Relaxed crystal structures

MgAl2As2 (R-3m), relaxed in r2SCAN:
{"group": "R-3m", "cell": {"a": 3.871, "c": 24.75}, "sites": [["Mg", "3a", 0, 0, 0], ["Al", "6c", 0, 0, 0.448], ["As", "6c", 0, 0, 0.2636]]}

ThMgAsN (P4/nmm), relaxed in r2SCAN:
{"group": "P4/nmm", "origin": 2, "cell": {"a": 4.173, "c": 9.265}, "sites": [["Th", "2c", 0.25, 0.25, 0.1198], ["Mg", "2b", 0.75, 0.25, 0.5], ["As", "2c", 0.25, 0.25, 0.675], ["N", "2a", 0.75, 0.25, 0]]}

ThMgAsN (R-3m), relaxed in r2SCAN:
{"group": "R-3m", "cell": {"a": 4.171, "c": 32.359}, "sites": [["Th", "6c", 0, 0, 0.3773], ["Mg", "6c", 0, 0, 0.1965], ["As", "6c", 0, 0, 0.1111], ["N", "6c", 0, 0, 0.3057]]}

LaMgAsO (P4/nmm), relaxed in r2SCAN:
{"group": "P4/nmm", "origin": 2, "cell": {"a": 4.212, "c": 9.215}, "sites": [["La", "2c", 0.25, 0.25, 0.1254], ["Mg", "2b", 0.75, 0.25, 0.5], ["As", "2c", 0.25, 0.25, 0.674], ["O", "2a", 0.75, 0.25, 0]]}

BaMgAsH (P4/nmm), relaxed in r2SCAN:
{"group": "P4/nmm", "origin": 2, "cell": {"a": 4.412, "c": 9.54}, "sites": [["Ba", "2c", 0.25, 0.25, 0.1567], ["Mg", "2b", 0.75, 0.25, 0.5], ["As", "2c", 0.25, 0.25, 0.6606], ["H", "2a", 0.75, 0.25, 0]]}

PaMgCAs (P4/nmm), relaxed in r2SCAN:
{"group": "P4/nmm", "origin": 2, "cell": {"a": 4.103, "c": 9.055}, "sites": [["Pa", "2c", 0.25, 0.25, 0.1192], ["Mg", "2b", 0.75, 0.25, 0.5], ["As", "2c", 0.25, 0.25, 0.6834], ["C", "2a", 0.75, 0.25, 0]]}

UMgAsN (P4/nmm), relaxed in r2SCAN:
{"group": "P4/nmm", "origin": 2, "cell": {"a": 4.041, "c": 9.112}, "sites": [["U", "2c", 0.25, 0.25, 0.1194], ["Mg", "2b", 0.75, 0.25, 0.5], ["As", "2c", 0.25, 0.25, 0.6842], ["N", "2a", 0.75, 0.25, 0]]}

ThMgAsN (P4/nmm), relaxed in HSEsol:
{"group": "P4/nmm", "origin": 2, "cell": {"a": 4.134, "c": 9.141}, "sites": [["Th", "2c", 0.25, 0.25, 0.1201], ["Mg", "2b", 0.75, 0.25, 0.5], ["As", "2c", 0.25, 0.25, 0.6782], ["N", "2a", 0.75, 0.25, 0]]}

ThMgAsN (P3m1), relaxed in r2SCAN:
{"group": "P3m1", "cell": {"a": 4.009, "c": 5.944}, "sites": [["Th", "1a", 0, 0, 0], ["N", "1c", "2/3", "1/3", 0.1217], ["Mg", "1c", "2/3", "1/3", 0.469], ["As", "1b", "1/3", "2/3", 0.6642]]}

ThMgAsN (R-3m), relaxed in r2SCAN:
{"group": "R-3m", "cell": {"a": 4.181, "c": 65.983}, "sites": [["Th", "6c", 0, 0, 0.3626], ["Th", "6c", 0, 0, 0.2606], ["N", "6c", 0, 0, 0.2938], ["N", "6c", 0, 0, 0.4009], ["Mg", "6c", 0, 0, 0.4494], ["Mg", "6c", 0, 0, 0.1491], ["As", "3a", 0, 0, 0], ["As", "3b", 0, 0, 0.5], ["As", "6c", 0, 0, 0.1099]]}
